Relaxed point defects in AlSbGa3As3 (P3m1)

Each is one defect in a periodic cell, named by the atoms that it adds and removes. Nearby atoms may have rearranged, and its site needn't be the most stable one. Unless it was free, the lattice is the bulk crystal's, which may come from another functional.

One interstitial Ga atom (Al7As21Ga22Sb7, charge +1), relaxed in r2SCAN+rVV10:
57
Lattice="-8.1269 -7.0381 0 -10.1586 3.519 0 0 0 -13.4377" pbc="T T T"
Ga -10.167 3.501 -12.097
Sb -12.174 -4.665 -10.799
Sb -8.107 -4.577 -10.767
Sb -14.205 -1.199 -10.801
Sb -10.18 -1.16 -10.804
Sb -6.072 -1.178 -10.8
Sb -2.148 -1.217 -10.768
Sb -8.016 2.28 -10.764
Ga -10.147 -5.842 -9.77
Ga -16.238 -2.348 -9.761
Ga -10.162 1.188 -9.776
Ga -4.147 -2.424 -9.675
Ga -12.18 -2.337 -9.734
Ga -8.137 -2.206 -9.697
Ga -5.967 1.119 -9.682
As -10.16 -5.863 -7.323
As -4.082 -2.355 -7.265
As -16.264 -2.348 -7.318
As -12.2 -2.343 -7.305
As -8.148 -2.334 -7.279
As -10.167 1.182 -7.328
As -6.087 1.164 -7.269
Ga -12.179 -4.7 -6.513
Ga -8.139 -4.712 -6.521
Ga -14.238 -1.208 -6.511
Ga -10.185 -1.172 -6.514
Ga -6.114 -1.192 -6.494
Ga -2.035 -1.18 -6.525
Ga -8.142 2.331 -6.526
As -12.173 -4.686 -4.061
As -8.121 -4.685 -4.059
As -14.219 -1.188 -4.06
As -10.163 -1.164 -4.058
As -6.097 -1.173 -4.055
As -2.032 -1.175 -4.063
As -8.118 2.342 -4.063
Ga -10.143 -5.856 -3.271
Ga -16.248 -2.341 -3.272
Ga -12.18 -2.336 -3.264
Ga -8.124 -2.322 -3.273
Ga -4.065 -2.35 -3.294
Ga -10.15 1.189 -3.272
Ga -6.068 1.184 -3.286
As -10.159 -5.846 -0.793
As -4.107 -2.368 -0.836
As -16.248 -2.348 -0.798
As -12.201 -2.341 -0.804
As -8.145 -2.292 -0.813
As -10.163 1.178 -0.792
As -6.051 1.153 -0.828
Al -12.191 -4.684 -0.022
Al -8.12 -4.623 -0.045
Al -14.223 -1.185 -0.026
Al -10.181 -1.174 -0.029
Al -6.097 -1.178 -0.038
Al -2.11 -1.208 -0.049
Al -8.058 2.302 -0.049

One interstitial Al atom (Al8As21Ga21Sb7, charge +3), relaxed in r2SCAN+rVV10:
57
Lattice="-8.1269 -7.0381 0 -10.1586 3.519 0 0 0 -13.4377" pbc="T T T"
Sb -12.27 -4.646 -10.853
Sb -10.16 -1.305 -10.857
Sb -14.124 -1.12 -10.859
Sb -8.118 -4.516 -10.829
Sb -6.085 -1.164 -10.827
Sb -2.157 -1.244 -10.836
Sb -7.997 2.223 -10.85
Al -10.147 3.515 -10.198
Ga -10.285 -5.715 -9.708
Ga -12.19 -2.351 -9.687
Ga -16.084 -2.253 -9.729
Ga -10.156 0.963 -9.741
Ga -4.188 -2.385 -9.622
Ga -8.087 -2.185 -9.621
Ga -5.975 1.095 -9.617
As -10.168 -5.852 -7.283
As -16.254 -2.338 -7.297
As -12.196 -2.337 -7.28
As -10.163 1.176 -7.307
As -8.132 -2.323 -7.233
As -4.084 -2.347 -7.235
As -6.087 1.174 -7.231
Ga -12.193 -4.684 -6.472
Ga -8.134 -4.699 -6.507
Ga -14.223 -1.194 -6.477
Ga -10.182 -1.18 -6.478
Ga -2.04 -1.185 -6.514
Ga -8.136 2.336 -6.508
Ga -6.105 -1.18 -6.446
As -8.122 -4.693 -4.059
As -2.024 -1.17 -4.064
As -8.127 2.352 -4.059
As -12.179 -4.691 -4.036
As -14.223 -1.176 -4.039
As -10.158 -1.164 -4.039
As -6.09 -1.171 -4.019
Ga -10.144 -5.857 -3.277
Ga -16.251 -2.335 -3.274
Ga -12.183 -2.335 -3.276
Ga -8.12 -2.34 -3.281
Ga -4.048 -2.333 -3.278
Ga -10.151 1.191 -3.277
Ga -6.091 1.189 -3.279
As -10.173 -5.863 -0.802
As -16.265 -2.341 -0.799
As -12.202 -2.344 -0.817
As -8.135 -2.342 -0.816
As -4.077 -2.339 -0.812
As -10.17 1.17 -0.804
As -6.107 1.172 -0.815
Al -12.209 -4.697 -0.098
Al -8.142 -4.697 -0.108
Al -14.229 -1.173 -0.102
Al -10.168 -1.188 -0.099
Al -6.109 -1.179 -0.081
Al -2.042 -1.18 -0.108
Al -8.138 2.338 -0.119

One interstitial Al atom (Al8As21Ga21Sb7, charge +1), relaxed in r2SCAN+rVV10:
57
Lattice="-8.1269 -7.0381 0 -10.1586 3.519 0 0 0 -13.4377" pbc="T T T"
Al -10.168 3.501 -12.046
Sb -12.18 -4.66 -10.836
Sb -8.106 -4.57 -10.81
Sb -14.203 -1.202 -10.836
Sb -10.176 -1.16 -10.842
Sb -6.071 -1.18 -10.834
Sb -2.158 -1.222 -10.808
Sb -8.008 2.278 -10.804
Ga -10.152 -5.838 -9.809
Ga -16.237 -2.346 -9.792
Ga -12.176 -2.335 -9.766
Ga -10.164 1.187 -9.816
Ga -4.153 -2.43 -9.698
Ga -8.135 -2.2 -9.719
Ga -5.962 1.111 -9.704
As -10.161 -5.867 -7.361
As -10.171 1.184 -7.366
As -16.269 -2.351 -7.35
As -4.086 -2.355 -7.291
As -12.204 -2.344 -7.339
As -8.154 -2.333 -7.304
As -6.091 1.163 -7.294
Ga -8.144 -4.713 -6.552
Ga -2.037 -1.181 -6.551
Ga -8.147 2.329 -6.553
Ga -12.179 -4.701 -6.548
Ga -14.241 -1.21 -6.544
Ga -10.191 -1.169 -6.547
Ga -6.117 -1.192 -6.524
As -12.175 -4.688 -4.095
As -8.125 -4.685 -4.09
As -14.221 -1.189 -4.092
As -10.17 -1.162 -4.091
As -6.098 -1.175 -4.087
As -2.034 -1.173 -4.088
As -8.123 2.34 -4.09
Ga -10.146 -5.854 -3.292
Ga -4.067 -2.351 -3.323
Ga -16.251 -2.34 -3.303
Ga -12.185 -2.339 -3.295
Ga -8.128 -2.319 -3.31
Ga -10.153 1.186 -3.293
Ga -6.07 1.182 -3.32
As -4.098 -2.362 -0.865
As -6.055 1.151 -0.861
As -10.155 -5.844 -0.813
As -16.246 -2.349 -0.827
As -12.2 -2.339 -0.834
As -8.143 -2.297 -0.849
As -10.158 1.182 -0.813
Al -12.196 -4.684 -0.059
Al -8.113 -4.635 -0.08
Al -14.22 -1.181 -0.064
Al -10.175 -1.174 -0.069
Al -6.095 -1.179 -0.076
Al -2.095 -1.199 -0.082
Al -8.064 2.311 -0.084

Sb in place of one Ga atom (Al7As21Ga20Sb8, charge +1, atomic moments summing to 0.5 μB), relaxed in r2SCAN+rVV10:
56
Lattice="-8.1269 -7.0381 0 -10.1586 3.519 0 0 0 -13.4377" pbc="T T T"
Sb -8.255 -4.596 -10.889
Sb -14.027 -1.074 -10.917
Sb -8.116 2.146 -10.899
Sb -12.187 -4.689 -10.793
Sb -10.144 -1.167 -10.781
Sb -6.065 -1.178 -10.796
Sb -2.013 -1.165 -10.785
Sb -16.214 -2.339 -9.78
Ga -10.166 -5.87 -9.736
Ga -12.144 -2.365 -9.727
Ga -8.094 -2.295 -9.733
Ga -4.045 -2.309 -9.724
Ga -10.174 1.177 -9.72
Ga -6.049 1.165 -9.729
As -10.173 -5.859 -7.305
As -12.204 -2.344 -7.299
As -8.133 -2.336 -7.303
As -4.072 -2.345 -7.296
As -10.17 1.177 -7.293
As -6.104 1.178 -7.3
As -16.283 -2.345 -7.045
Ga -12.205 -4.706 -6.508
Ga -8.192 -4.672 -6.465
Ga -14.201 -1.165 -6.464
Ga -10.174 -1.185 -6.517
Ga -6.105 -1.184 -6.508
Ga -2.044 -1.179 -6.509
Ga -8.139 2.286 -6.462
As -12.196 -4.698 -4.059
As -10.158 -1.175 -4.065
As -6.096 -1.177 -4.059
As -2.034 -1.171 -4.06
As -8.148 -4.684 -4.021
As -14.208 -1.167 -4.02
As -8.132 2.326 -4.02
Ga -10.172 -5.862 -3.255
Ga -16.252 -2.336 -3.273
Ga -12.169 -2.349 -3.262
Ga -8.126 -2.321 -3.258
Ga -4.057 -2.319 -3.262
Ga -10.172 1.171 -3.259
Ga -6.084 1.17 -3.259
As -10.182 -5.874 -0.798
As -12.175 -2.357 -0.805
As -16.263 -2.342 -0.798
As -8.132 -2.324 -0.8
As -4.074 -2.32 -0.805
As -10.186 1.166 -0.803
As -6.09 1.172 -0.802
Al -8.148 -4.687 -0.107
Al -14.211 -1.17 -0.122
Al -8.139 2.324 -0.109
Al -12.201 -4.699 -0.023
Al -10.163 -1.179 -0.013
Al -6.104 -1.175 -0.025
Al -2.041 -1.181 -0.018

Sb in place of one Ga atom (Al14As42Ga41Sb15, charge +2), relaxed in r2SCAN+rVV10:
112
Lattice="0 -14.0762 0 -14.222 3.519 0 -6.0952 -3.519 -13.4377" pbc="T T T"
Al -10.163 -8.214 -13.433
Al -12.194 -4.696 -13.434
Sb -10.172 -15.236 -10.776
Sb -6.27 -15.139 -10.808
Sb -12.179 -11.709 -10.77
Sb -8.138 -11.728 -10.772
Sb -16.075 -11.631 -10.803
Sb -18.282 -8.198 -10.781
Sb -14.209 -8.202 -10.774
Sb -10.152 -8.207 -10.767
Sb -6.09 -8.225 -10.774
Sb -16.248 -4.704 -10.774
Sb -12.179 -4.696 -10.77
Sb -8.127 -4.688 -10.784
Sb -18.273 -1.385 -10.807
Sb -14.203 -1.175 -10.785
Sb -18.283 -12.902 -9.79
Ga -14.149 -12.946 -9.697
Ga -10.158 -12.903 -9.725
Ga -6.083 -12.822 -9.697
Ga -12.181 -9.37 -9.725
Ga -8.127 -9.383 -9.73
Ga -16.255 -9.306 -9.699
Ga -18.278 -5.854 -9.723
Ga -14.205 -5.858 -9.728
Ga -10.153 -5.869 -9.727
Ga -6.159 -5.897 -9.702
Ga -16.167 -2.38 -9.698
Ga -12.18 -2.36 -9.73
Ga -8.187 -2.381 -9.702
As -14.201 -12.913 -7.271
As -10.16 -12.903 -7.289
As -6.101 -12.884 -7.274
As -16.249 -9.362 -7.273
As -12.186 -9.381 -7.288
As -8.134 -9.385 -7.291
As -4.065 -9.387 -7.289
As -14.217 -5.866 -7.29
As -10.162 -5.868 -7.29
As -6.114 -5.881 -7.276
As -16.238 -2.363 -7.274
As -8.15 -2.357 -7.277
As -12.191 -2.349 -7.294
As -4.065 -2.347 -7.167
Ga -16.196 -11.693 -6.49
Ga -12.178 -11.716 -6.486
Ga -8.148 -11.719 -6.488
Ga -4.069 -11.719 -6.478
Ga -14.206 -8.201 -6.485
Ga -10.163 -8.208 -6.49
Ga -6.105 -8.233 -6.49
Ga -4.07 -4.767 -6.489
Ga -16.256 -4.714 -6.488
Ga -12.193 -4.691 -6.494
Ga -8.146 -4.702 -6.48
Ga -14.215 -1.184 -6.479
Ga -10.181 -1.164 -6.489
Ga -6.165 -1.139 -6.489
As -12.186 -11.73 -4.027
As -8.123 -11.729 -4.034
As -4.064 -11.729 -4.029
As -14.22 -8.206 -4.026
As -10.154 -8.208 -4.029
As -6.091 -8.208 -4.037
As -2.033 -8.211 -4.035
As -12.187 -4.688 -4.038
As -8.124 -4.688 -4.03
As -4.062 -4.694 -4.039
As -14.221 -1.177 -4.03
As -10.157 -1.172 -4.036
As -6.094 -1.173 -4.039
As -2.03 -1.175 -4.039
Ga -6.093 -12.899 -3.236
Ga -2.03 -12.899 -3.244
Ga -12.184 -9.379 -3.245
Ga -8.118 -9.381 -3.246
Ga -4.062 -9.381 -3.238
Ga -14.217 -5.854 -3.245
Ga -10.156 -5.858 -3.246
Ga -6.096 -5.865 -3.237
Ga -2.027 -5.868 -3.235
Ga -12.184 -2.344 -3.239
Ga -8.127 -2.343 -3.236
Ga -4.063 -2.347 -3.241
Ga -14.215 1.168 -3.244
Ga -10.148 1.172 -3.244
As -2.046 -12.911 -0.779
As -12.192 -9.386 -0.756
As -8.117 -9.391 -0.78
As -4.067 -9.386 -0.776
As -14.227 -5.855 -0.779
As -10.159 -5.858 -0.78
As -6.095 -5.867 -0.774
As -2.037 -5.868 -0.772
As -4.068 -2.351 -0.779
As -12.192 -2.35 -0.776
As -8.127 -2.348 -0.773
As -14.233 1.161 -0.778
As -10.152 1.161 -0.779
As -6.098 1.166 -0.773
Al -14.237 -8.205 -0.069
Al -10.15 -8.207 -0.067
Al -12.194 2.331 -0.069
Al -8.129 -11.734 -0.014
Al -4.075 -11.728 -0.006
Al -6.094 -8.208 -0.002
Al -2.043 -8.21 -0.003
Al -12.194 -4.692 -0.012
Al -8.125 -4.691 -0.005
Al -0.005 -4.704 -0.003
Al -10.162 -1.183 -0.003
Al -2.039 -1.178 -0.013

As in place of one Ga atom (Al14As43Ga41Sb14, charge +2), relaxed in r2SCAN+rVV10:
112
Lattice="0 -14.0762 0 -14.222 3.519 0 -6.0952 -3.519 -13.4377" pbc="T T T"
Al -8.14 -11.731 -13.435
Al -10.162 -8.214 -13.432
Al -12.192 -4.701 -13.428
Sb -10.134 -15.234 -10.772
Sb -6.161 -15.195 -10.755
Sb -8.139 -11.75 -10.765
Sb -12.223 -11.697 -10.767
Sb -18.29 -8.189 -10.773
Sb -14.237 -8.218 -10.767
Sb -10.145 -8.225 -10.765
Sb -6.078 -8.202 -10.77
Sb -16.269 -4.667 -10.772
Sb -12.183 -4.721 -10.763
Sb -8.132 -4.688 -10.777
Sb -14.164 -1.184 -10.78
Sb -16.186 -11.703 -10.741
Sb -18.257 -1.26 -10.749
As -18.288 -12.91 -9.777
Ga -14.186 -12.955 -9.692
Ga -10.188 -12.896 -9.726
Ga -6.075 -12.85 -9.689
Ga -12.187 -9.359 -9.716
Ga -8.107 -9.39 -9.729
Ga -16.283 -9.342 -9.693
Ga -14.231 -5.856 -9.726
Ga -10.149 -5.885 -9.721
Ga -6.135 -5.865 -9.703
Ga -18.278 -5.848 -9.716
Ga -12.142 -2.377 -9.724
Ga -8.142 -2.379 -9.695
Ga -16.16 -2.34 -9.691
As -14.199 -12.915 -7.267
As -10.163 -12.904 -7.288
As -6.101 -12.884 -7.265
As -16.251 -9.36 -7.268
As -12.188 -9.381 -7.28
As -8.133 -9.385 -7.289
As -4.064 -9.386 -7.283
As -14.219 -5.867 -7.286
As -10.16 -5.871 -7.284
As -6.113 -5.884 -7.276
As -16.231 -2.364 -7.268
As -12.184 -2.352 -7.286
As -8.149 -2.36 -7.27
As -4.06 -2.349 -7.288
Ga -16.206 -11.7 -6.513
Ga -12.179 -11.717 -6.48
Ga -8.151 -11.719 -6.485
Ga -4.069 -11.719 -6.471
Ga -14.208 -8.2 -6.48
Ga -10.162 -8.21 -6.485
Ga -6.105 -8.233 -6.485
Ga -4.067 -4.754 -6.516
Ga -16.254 -4.715 -6.48
Ga -12.192 -4.695 -6.49
Ga -8.144 -4.706 -6.475
Ga -14.21 -1.184 -6.475
Ga -10.177 -1.164 -6.483
Ga -6.148 -1.151 -6.515
As -4.06 -4.684 -4.056
As -6.083 -1.179 -4.055
As -2.038 -1.181 -4.051
As -12.187 -11.728 -4.022
As -8.124 -11.731 -4.028
As -4.062 -11.728 -4.02
As -14.22 -8.209 -4.022
As -10.156 -8.211 -4.024
As -6.095 -8.21 -4.03
As -2.032 -8.21 -4.025
As -12.189 -4.692 -4.032
As -8.128 -4.692 -4.024
As -14.216 -1.174 -4.025
As -10.153 -1.171 -4.028
Ga -6.09 -12.906 -3.237
Ga -2.028 -12.906 -3.241
Ga -12.185 -9.38 -3.237
Ga -8.123 -9.383 -3.234
Ga -4.063 -9.379 -3.23
Ga -14.218 -5.86 -3.232
Ga -10.159 -5.865 -3.233
Ga -6.092 -5.862 -3.243
Ga -2.027 -5.862 -3.236
Ga -12.181 -2.346 -3.236
Ga -8.119 -2.345 -3.238
Ga -4.062 -2.349 -3.238
Ga -14.216 1.173 -3.239
Ga -10.151 1.174 -3.232
As -2.039 -12.914 -0.77
As -12.193 -9.388 -0.754
As -8.125 -9.391 -0.763
As -4.071 -9.388 -0.767
As -14.228 -5.863 -0.761
As -10.16 -5.866 -0.763
As -6.093 -5.864 -0.777
As -2.036 -5.868 -0.769
As -12.191 -2.351 -0.773
As -4.066 -2.353 -0.776
As -8.126 -2.348 -0.771
As -14.229 1.165 -0.767
As -10.156 1.166 -0.763
As -6.094 1.159 -0.771
Al -8.123 -11.737 -0.009
Al -4.071 -11.732 -0.003
Al -14.227 -8.215 -0.04
Al -10.163 -8.216 -0.032
Al -6.099 -8.205 -0.001
Al -12.194 -4.691 -0.005
Al -8.125 -4.692 -0.003
Al -0.002 -4.702 -0.002
Al -10.162 -1.181 -0.002
Al -2.039 -1.18 -0.006
Al -12.194 2.343 -0.037

Ga in place of one As atom (Al14As41Ga43Sb14, charge -2), relaxed in r2SCAN+rVV10:
112
Lattice="0 -14.0762 0 -14.222 3.519 0 -6.0952 -3.519 -13.4377" pbc="T T T"
Al -14.212 -15.253 -13.43
Al -6.108 -15.263 -13.429
Al -14.233 -8.205 -13.43
Al -10.163 -8.202 -13.429
Al -16.25 -4.704 -13.429
Sb -10.154 -15.244 -10.778
Sb -6.089 -15.247 -10.765
Sb -16.24 -11.722 -10.784
Sb -12.177 -11.733 -10.774
Sb -8.131 -11.72 -10.786
Sb -18.27 -8.2 -10.789
Sb -14.221 -8.22 -10.763
Sb -10.159 -8.216 -10.764
Sb -6.094 -8.203 -10.77
Sb -16.252 -4.689 -10.763
Sb -12.187 -4.69 -10.791
Sb -8.116 -4.695 -10.782
Sb -18.282 -1.183 -10.787
Sb -14.223 -1.169 -10.763
Ga -18.26 -12.915 -9.76
Ga -6.088 -12.877 -9.765
Ga -14.21 -5.865 -9.753
Ga -10.157 -5.86 -9.754
Ga -12.183 -2.35 -9.751
Ga -14.211 -12.899 -9.739
Ga -10.145 -12.907 -9.733
Ga -16.253 -9.385 -9.731
Ga -12.187 -9.39 -9.735
Ga -8.121 -9.382 -9.737
Ga -18.283 -5.86 -9.737
Ga -6.09 -5.858 -9.73
Ga -8.135 -2.356 -9.748
Ga -16.251 -2.344 -9.735
As -14.221 -12.899 -7.296
As -10.14 -12.915 -7.291
As -6.094 -12.911 -7.341
As -16.267 -9.394 -7.289
As -12.19 -9.398 -7.294
As -8.128 -9.386 -7.294
As -4.068 -9.387 -7.295
As -14.224 -5.874 -7.304
As -10.159 -5.864 -7.306
As -6.096 -5.852 -7.288
As -16.263 -2.346 -7.296
As -12.188 -2.343 -7.305
As -8.115 -2.345 -7.329
As -4.07 -2.344 -7.335
Ga -16.275 -11.749 -6.488
Ga -12.178 -11.748 -6.499
Ga -8.104 -11.736 -6.49
Ga -4.094 -11.737 -6.491
Ga -14.232 -8.225 -6.504
Ga -10.166 -8.207 -6.509
Ga -6.102 -8.2 -6.501
Ga -16.259 -4.693 -6.506
Ga -12.197 -4.689 -6.511
Ga -8.141 -4.669 -6.492
Ga -4.067 -4.668 -6.486
Ga -14.228 -1.176 -6.51
Ga -10.141 -1.194 -6.488
Ga -6.097 -1.169 -6.422
As -12.153 -11.75 -4.039
As -8.095 -11.711 -4.031
As -4.068 -11.702 -4.033
As -14.214 -8.224 -4.041
As -10.174 -8.211 -4.048
As -6.093 -8.208 -4.039
As -2.006 -8.21 -4.045
As -12.19 -4.68 -4.046
As -8.153 -4.695 -4.034
As -4.048 -4.692 -4.028
As -14.245 -1.163 -4.049
As -10.165 -1.201 -4.028
Ga -6.092 -1.172 -4.045
As -2.015 -1.191 -4.029
Ga -6.074 -12.986 -3.269
Ga -2.043 -12.91 -3.267
Ga -12.182 -9.405 -3.253
Ga -8.135 -9.384 -3.259
Ga -4.041 -9.377 -3.262
Ga -14.206 -5.876 -3.252
Ga -10.154 -5.871 -3.267
Ga -2.043 -5.869 -3.259
Ga -6.098 -5.848 -3.265
Ga -12.206 -2.318 -3.262
Ga -8.045 -2.307 -3.263
Ga -4.129 -2.301 -3.266
Ga -14.203 1.19 -3.263
Ga -10.111 1.156 -3.264
As -2.041 -12.91 -0.787
As -12.194 -9.393 -0.781
As -8.13 -9.386 -0.783
As -4.065 -9.384 -0.788
As -14.227 -5.876 -0.78
As -10.163 -5.87 -0.792
As -6.1 -5.859 -0.782
As -2.037 -5.866 -0.785
As -8.149 -2.363 -0.76
As -4.05 -2.362 -0.766
As -12.197 -2.345 -0.786
As -14.219 1.169 -0.79
As -10.146 1.162 -0.785
As -6.098 1.189 -0.769
Al -4.081 -11.733 -0.001
Al -10.16 -8.21 -0.008
Al -6.099 -8.204 -0.008
Al -2.041 -8.208 -0.009
Al -12.191 -4.691 -0.013
Al -0.006 -4.693 -0.002
Al -6.1 -1.175 -0.033
Al -2.041 -1.187 -0.004
Al -12.184 2.33 -0.012

Ga in place of one Sb atom (Al14As42Ga43Sb13, charge -2), relaxed in r2SCAN+rVV10:
112
Lattice="0 -14.0762 0 -14.222 3.519 0 -6.0952 -3.519 -13.4377" pbc="T T T"
Al -10.14 -15.262 -13.419
Al -16.273 -11.744 -13.421
Al -8.109 -11.742 -13.422
Al -18.307 -8.223 -13.423
Al -6.098 -8.204 -13.434
Al -8.127 -4.673 -13.42
Al -18.288 -1.154 -13.42
Al -6.097 -15.252 -13.275
Sb -10.098 -15.288 -10.759
Ga -6.078 -15.253 -10.843
Sb -16.276 -11.764 -10.762
Sb -12.158 -11.75 -10.777
Sb -8.047 -11.742 -10.763
Sb -18.332 -8.221 -10.766
Sb -14.22 -8.218 -10.774
Sb -10.153 -8.208 -10.777
Sb -6.086 -8.188 -10.77
Sb -16.242 -4.688 -10.776
Sb -12.179 -4.684 -10.775
Sb -8.136 -4.628 -10.761
Sb -14.219 -1.173 -10.777
Sb -18.267 -1.111 -10.761
Ga -6.076 -13.146 -9.813
Ga -14.214 -12.893 -9.767
Ga -10.102 -12.918 -9.785
Ga -18.471 -12.778 -9.812
Ga -16.274 -9.394 -9.787
Ga -12.18 -9.397 -9.765
Ga -8.114 -9.395 -9.768
Ga -18.277 -5.876 -9.768
Ga -14.208 -5.868 -9.762
Ga -10.133 -5.858 -9.765
Ga -6.09 -5.824 -9.784
Ga -16.264 -2.336 -9.764
Ga -12.164 -2.325 -9.766
Ga -7.899 -2.224 -9.802
As -14.221 -12.903 -7.313
As -10.147 -12.911 -7.322
As -6.094 -12.915 -7.339
As -16.261 -9.393 -7.325
As -12.19 -9.392 -7.313
As -8.125 -9.391 -7.313
As -4.063 -9.394 -7.314
As -14.223 -5.872 -7.311
As -10.154 -5.867 -7.312
As -6.092 -5.859 -7.321
As -8.119 -2.35 -7.332
As -16.256 -2.346 -7.311
As -12.184 -2.346 -7.312
As -4.066 -2.346 -7.337
Ga -16.277 -11.743 -6.523
Ga -12.184 -11.744 -6.52
Ga -8.11 -11.746 -6.522
Ga -4.087 -11.749 -6.523
Ga -14.236 -8.224 -6.517
Ga -10.16 -8.212 -6.52
Ga -6.097 -8.206 -6.527
Ga -16.264 -4.693 -6.52
Ga -12.191 -4.692 -6.521
Ga -8.126 -4.675 -6.522
Ga -4.069 -4.669 -6.522
Ga -14.223 -1.175 -6.522
Ga -10.137 -1.185 -6.522
Ga -6.098 -1.177 -6.516
As -12.185 -11.732 -4.054
As -8.122 -11.731 -4.051
As -4.058 -11.733 -4.056
As -14.22 -8.213 -4.055
As -10.155 -8.209 -4.056
As -6.091 -8.21 -4.057
As -2.028 -8.212 -4.057
As -12.186 -4.691 -4.057
As -8.124 -4.691 -4.051
As -4.061 -4.692 -4.051
As -14.219 -1.173 -4.054
As -10.153 -1.172 -4.051
As -2.029 -1.174 -4.056
As -6.09 -1.173 -4.045
Ga -6.086 -12.904 -3.243
Ga -2.029 -12.907 -3.236
Ga -12.183 -9.383 -3.238
Ga -8.122 -9.383 -3.249
Ga -4.058 -9.388 -3.247
Ga -14.215 -5.864 -3.239
Ga -10.152 -5.863 -3.244
Ga -6.091 -5.864 -3.248
Ga -2.028 -5.866 -3.246
Ga -12.183 -2.343 -3.246
Ga -8.118 -2.343 -3.245
Ga -4.059 -2.344 -3.242
Ga -14.219 1.177 -3.245
Ga -10.151 1.175 -3.245
As -2.01 -12.895 -0.791
As -12.211 -9.376 -0.792
As -8.131 -9.384 -0.784
As -4.054 -9.392 -0.783
As -14.222 -5.894 -0.793
As -10.168 -5.874 -0.78
As -6.096 -5.873 -0.782
As -2.03 -5.872 -0.781
As -12.194 -2.353 -0.781
As -8.131 -2.352 -0.777
As -4.058 -2.347 -0.776
As -14.221 1.179 -0.781
As -10.164 1.173 -0.781
As -6.09 1.174 -0.777
Al -8.128 -11.732 -0.001
Al -6.09 -8.223 -0.002
Al -8.137 -4.702 0.001
Al -4.064 -4.694 -0.001
Al -10.166 -1.173 0.001
Al -6.096 -1.174 -0.001
